Relaxed structures: C2/c YNbO4(010) on P63/mmc YCuO2(10-10)

3 cells of YNbO4(010) on 2 of YCuO2(10-10), with [100] along [1-210]; the film is strained by +1.9% and −2.2% in the plane and +0.3% along its normal. The learned potential PET-MAD placed the film on the substrate, for up to three pairs of terminations. DFT then relaxed up to 6 Å on each side of the interface, with the rest of the substrate held and the rest of the film rigid, and the same atoms of each slab alone.

The interface (24 Cu, 24 Nb, 144 O and 48 Y atoms), relaxed in r2SCAN+rVV10:
240
Lattice="-7.0377 0 0 -3.5188 -11.3472 0 0 0 53.76" pbc="T T F"
O -7.034 -10.315 7.292
O -3.515 -10.315 7.292
Cu -7.033 -8.512 7.325
Cu -3.514 -8.512 7.325
O -7.042 -6.711 7.296
O -3.523 -6.711 7.296
Y -8.794 -11.166 8.219
Y -5.275 -11.166 8.219
Y -8.801 -5.856 8.22
Y -5.283 -5.856 8.22
O -7.04 -4.644 9.191
O -3.521 -4.644 9.191
O -7.033 -1.031 9.192
O -3.514 -1.031 9.192
Cu -7.036 -2.837 9.284
Cu -3.517 -2.837 9.284
Cu -8.797 -8.51 10.244
Cu -5.278 -8.51 10.244
O -8.796 -10.32 10.253
O -5.277 -10.32 10.253
O -8.798 -6.701 10.255
O -5.279 -6.701 10.255
Y -7.039 -5.634 11.239
Y -3.52 -5.634 11.239
Y -7.037 -0.038 11.239
Y -3.518 -0.038 11.239
O -5.278 -4.649 12.259
O -1.759 -4.649 12.259
Cu -5.278 -2.837 12.259
Cu -1.759 -2.837 12.259
O -5.278 -1.024 12.259
O -1.759 -1.024 12.259
O -7.038 -10.323 13.275
O -3.519 -10.323 13.275
Cu -7.038 -8.51 13.275
Cu -3.519 -8.51 13.275
O -7.038 -6.698 13.275
O -3.519 -6.698 13.275
Y -5.278 -5.674 14.29
Y -1.759 -5.674 14.29
Y -5.278 0 14.29
Y -1.759 0 14.29
O -7.038 -4.649 15.306
O -3.519 -4.649 15.306
Cu -7.038 -2.837 15.306
Cu -3.519 -2.837 15.306
O -7.038 -1.024 15.306
O -3.519 -1.024 15.306
O -8.797 -10.323 16.322
O -5.278 -10.323 16.322
Cu -8.797 -8.51 16.322
Cu -5.278 -8.51 16.322
O -8.797 -6.698 16.322
O -5.278 -6.698 16.322
Y -7.038 -5.674 17.338
Y -3.519 -5.674 17.338
Y -3.519 0 17.338
Y 0 0 17.338
O -5.278 -4.649 18.354
O -1.759 -4.649 18.354
Cu -5.278 -2.837 18.354
Cu -1.759 -2.837 18.354
O -5.278 -1.024 18.354
O -1.759 -1.024 18.354
O -7.051 -6.734 19.34
O -3.499 -6.734 19.341
O -7.022 -10.356 19.403
O -3.539 -10.356 19.406
Cu -7.036 -8.545 19.405
Cu -3.519 -8.545 19.399
Y -8.797 -11.341 20.417
Y -8.791 -5.688 20.355
Y -5.276 -5.745 20.353
Y -1.765 -0.035 20.44
O -7.007 -4.614 21.313
O -3.538 -4.639 21.325
O -7.005 -1.022 21.514
O -3.558 -1.049 21.506
Cu -6.914 -2.824 21.577
Cu -3.635 -2.848 21.58
Cu -8.761 -8.505 22.279
Cu -5.314 -8.498 22.277
O -8.777 -10.295 22.384
O -5.316 -10.292 22.403
O -8.769 -6.712 22.352
O -5.287 -6.706 22.354
Y -7.061 -5.585 23.373
Y -3.477 -5.645 23.37
Cu -1.741 -2.737 23.409
Y -7.041 -11.311 23.549
Y -3.534 -11.215 23.521
Cu -5.235 -3.041 23.727
O -1.773 -4.451 24.099
O -1.725 -1.041 24.285
O -5.252 -4.877 24.449
O -5.316 -0.28 24.843
O -6.722 -9.847 25.342
O -3.848 -9.756 25.327
O -3.831 -2.466 25.319
O -3.228 -6.568 25.438
O -7.313 -6.501 25.438
O -6.722 -2.583 25.365
Y -1.76 -2.331 26.22
Y -8.808 -10.009 26.38
Y -5.274 -5.983 26.396
Nb -5.279 -2.238 26.429
Nb -5.276 -9.844 26.519
Nb -8.797 -6.196 26.518
O -1.9 -4.418 27.209
O -5.373 -8.11 27.322
O -1.63 -0.257 27.254
O -8.721 -7.888 27.412
O -5.199 -3.966 27.372
O -5.381 -0.599 27.475
O -7.14 -10.056 28.042
O -3.426 -9.725 28.047
O -6.927 -5.91 28.042
O -3.329 -2.124 28.03
O -3.646 -6.241 28.081
O -7.274 -2.47 28.053
Nb -3.511 -7.984 28.887
Nb -7.029 -4.162 28.873
Nb -3.532 -0.441 28.898
Y -7.037 -7.98 29.101
Y -3.514 -4.172 29.076
Y -7.055 -0.432 29.109
O -4.963 -8.302 30
O -9.12 -7.672 30.027
O -1.449 -4.517 29.971
O -5.595 -3.866 30.01
O -4.956 -0.731 30.049
O -2.077 -0.092 30
O -3.198 -10.187 30.853
O -7.361 -9.549 30.853
O -6.716 -6.404 30.853
O -3.843 -5.766 30.853
O -3.198 -2.622 30.853
O -7.362 -1.984 30.853
Y -5.278 -9.868 31.767
Y -8.797 -6.086 31.767
Y -5.278 -2.304 31.767
Nb -8.798 -9.868 31.98
Nb -5.279 -6.085 31.98
Nb -1.76 -2.303 31.98
O -8.943 -8.152 32.824
O -5.136 -7.802 32.823
O -5.424 -4.37 32.824
O -1.617 -4.02 32.823
O -1.905 -0.587 32.824
O -5.136 -0.237 32.823
O -3.666 -10.043 33.517
O -6.894 -9.694 33.515
O -7.185 -6.261 33.517
O -3.375 -5.911 33.515
O -3.666 -2.478 33.517
O -6.894 -2.129 33.515
Nb -7.04 -7.977 34.359
Nb -3.521 -4.195 34.359
Nb -7.04 -0.412 34.359
Y -3.52 -7.977 34.573
Y -7.039 -4.194 34.573
Y -3.52 -0.412 34.573
O -8.477 -8.298 35.485
O -5.602 -7.657 35.486
O -4.958 -4.516 35.485
O -2.083 -3.875 35.486
O -1.44 -0.733 35.485
O -5.602 -0.092 35.486
O -6.716 -10.187 36.332
O -3.843 -9.549 36.331
O -3.198 -6.404 36.332
O -7.362 -5.766 36.331
O -6.716 -2.622 36.332
O -3.843 -1.984 36.331
Y -8.797 -9.868 37.245
Y -5.278 -6.086 37.245
Y -1.76 -2.304 37.245
Nb -5.279 -9.868 37.459
Nb -8.798 -6.085 37.459
Nb -5.279 -2.303 37.459
O -5.424 -8.152 38.302
O -8.655 -7.802 38.301
O -1.905 -4.37 38.302
O -5.136 -4.02 38.301
O -5.424 -0.587 38.302
O -1.617 -0.237 38.301
O -7.185 -10.043 38.995
O -3.375 -9.694 38.994
O -3.666 -6.261 38.995
O -6.894 -5.911 38.994
O -7.185 -2.478 38.995
O -3.375 -2.129 38.994
Nb -3.521 -7.977 39.838
Nb -7.04 -4.195 39.838
Nb -3.521 -0.412 39.838
Y -7.039 -7.977 40.051
Y -3.52 -4.194 40.051
Y -7.039 -0.412 40.051
O -4.958 -8.298 40.964
O -9.121 -7.657 40.964
O -1.44 -4.516 40.964
O -5.602 -3.875 40.964
O -4.958 -0.733 40.964
O -2.083 -0.092 40.964
O -3.215 -10.199 41.834
O -7.347 -9.537 41.835
O -6.734 -6.416 41.834
O -3.829 -5.754 41.835
O -3.215 -2.634 41.834
O -7.347 -1.972 41.835
Y -5.28 -9.868 42.74
Y -8.799 -6.085 42.74
Y -5.28 -2.303 42.74
Nb -8.8 -9.867 42.936
Nb -5.281 -6.084 42.936
Nb -1.762 -2.302 42.936
O -5.123 -7.81 43.745
O -1.605 -4.028 43.745
O -5.123 -0.245 43.745
O -8.96 -8.143 43.75
O -5.441 -4.36 43.75
O -1.922 -0.578 43.75
O -3.629 -10.015 44.549
O -7.148 -6.232 44.549
O -3.629 -2.45 44.549
O -6.944 -9.722 44.552
O -3.425 -5.939 44.552
O -6.944 -2.157 44.552
Nb -7.05 -7.977 45.388
Y -3.529 -7.977 45.447
Y -7.048 -4.195 45.447
Nb -3.531 -4.195 45.388
Nb -7.05 -0.412 45.388
Y -3.529 -0.412 45.447
O -8.54 -8.019 46.443
O -5.559 -7.934 46.439
O -5.021 -4.237 46.443
O -2.04 -4.152 46.439
O -1.502 -0.454 46.443
O -5.559 -0.369 46.439

The strained slab of C2/c YNbO4(010) alone (24 Nb, 96 O and 24 Y atoms), relaxed in r2SCAN+rVV10:
144
Lattice="-7.0377 0 0 -3.5188 -11.3472 0 0 0 34.56" pbc="T T F"
O -6.762 -9.908 6.761
O -3.795 -9.824 6.762
O -3.242 -6.126 6.761
O -7.313 -6.042 6.762
O -6.759 -2.344 6.762
O -3.792 -2.26 6.761
Y -8.797 -9.867 7.733
Y -5.277 -6.085 7.733
Y -1.757 -2.302 7.733
Nb -5.279 -9.867 7.818
Nb -8.796 -6.084 7.818
Nb -5.275 -2.302 7.818
O -5.367 -8.112 8.647
O -8.705 -7.84 8.647
O -1.848 -4.329 8.647
O -5.185 -4.057 8.647
O -5.367 -0.547 8.647
O -1.667 -0.275 8.646
O -7.186 -10.026 9.445
O -3.365 -9.708 9.446
O -3.667 -6.244 9.446
O -6.884 -5.926 9.446
O -7.186 -2.461 9.446
O -3.366 -2.144 9.446
Nb -3.516 -7.976 10.252
Nb -7.035 -4.194 10.252
Nb -3.516 -0.411 10.251
Y -7.035 -7.976 10.451
Y -3.516 -4.194 10.451
Y -7.035 -0.411 10.451
O -4.966 -8.299 11.36
O -9.103 -7.655 11.36
O -1.448 -4.516 11.36
O -5.584 -3.872 11.36
O -4.966 -0.734 11.36
O -2.065 -0.09 11.36
O -3.193 -10.187 12.224
O -7.357 -9.549 12.223
O -6.712 -6.405 12.224
O -3.838 -5.767 12.223
O -3.193 -2.623 12.224
O -7.357 -1.985 12.223
Y -5.274 -9.869 13.137
Y -8.793 -6.087 13.137
Y -5.274 -2.304 13.137
Nb -8.793 -9.868 13.351
Nb -5.274 -6.086 13.351
Nb -1.756 -2.303 13.351
O -8.938 -8.153 14.195
O -5.131 -7.803 14.194
O -5.419 -4.37 14.195
O -1.613 -4.02 14.194
O -1.901 -0.588 14.195
O -5.131 -0.238 14.194
O -3.662 -10.044 14.887
O -6.889 -9.694 14.886
O -7.181 -6.262 14.887
O -3.371 -5.912 14.886
O -3.662 -2.479 14.887
O -6.889 -2.13 14.886
Nb -7.035 -7.978 15.73
Nb -3.517 -4.195 15.73
Nb -7.035 -0.413 15.73
Y -3.516 -7.977 15.944
Y -7.035 -4.195 15.944
Y -3.516 -0.413 15.944
O -8.473 -8.299 16.856
O -5.598 -7.658 16.857
O -4.954 -4.516 16.856
O -2.079 -3.875 16.857
O -1.435 -0.734 16.856
O -5.598 -0.093 16.857
O -6.712 -10.187 17.703
O -3.838 -9.549 17.702
O -3.193 -6.405 17.703
O -7.357 -5.767 17.702
O -6.712 -2.623 17.703
O -3.838 -1.985 17.702
Y -8.793 -9.869 18.616
Y -5.274 -6.087 18.616
Y -1.755 -2.304 18.616
Nb -5.274 -9.868 18.83
Nb -8.793 -6.086 18.83
Nb -5.274 -2.303 18.83
O -5.42 -8.153 19.673
O -8.65 -7.803 19.672
O -1.901 -4.37 19.673
O -5.131 -4.02 19.672
O -5.42 -0.588 19.673
O -1.613 -0.238 19.672
O -7.181 -10.044 20.366
O -3.371 -9.694 20.365
O -3.662 -6.262 20.366
O -6.889 -5.912 20.365
O -7.181 -2.479 20.366
O -3.371 -2.13 20.365
Nb -3.517 -7.978 21.209
Nb -7.035 -4.195 21.209
Nb -3.517 -0.413 21.209
Y -7.035 -7.977 21.422
Y -3.516 -4.195 21.422
Y -7.035 -0.413 21.422
O -4.954 -8.299 22.334
O -9.116 -7.658 22.335
O -1.435 -4.516 22.334
O -5.598 -3.875 22.335
O -4.954 -0.734 22.334
O -2.079 -0.093 22.335
O -3.211 -10.199 23.205
O -7.343 -9.537 23.206
O -6.729 -6.417 23.205
O -3.824 -5.755 23.206
O -3.211 -2.635 23.205
O -7.343 -1.973 23.206
Y -5.276 -9.868 24.111
Y -8.794 -6.086 24.111
Y -5.276 -2.304 24.111
Nb -8.796 -9.867 24.307
Nb -5.277 -6.085 24.307
Nb -1.758 -2.303 24.307
O -8.955 -8.143 25.121
O -5.119 -7.811 25.115
O -5.436 -4.361 25.121
O -1.6 -4.029 25.115
O -1.918 -0.578 25.121
O -5.119 -0.246 25.115
O -3.624 -10.015 25.92
O -6.939 -9.722 25.923
O -7.143 -6.233 25.92
O -3.42 -5.94 25.923
O -3.624 -2.45 25.92
O -6.939 -2.158 25.923
Nb -7.046 -7.978 26.759
Y -3.524 -7.978 26.818
Y -7.043 -4.196 26.818
Nb -3.527 -4.195 26.759
Nb -7.046 -0.413 26.759
Y -3.524 -0.413 26.818
O -8.535 -8.02 27.814
O -5.554 -7.935 27.81
O -5.016 -4.237 27.814
O -2.035 -4.152 27.81
O -1.497 -0.455 27.814
O -5.554 -0.37 27.81
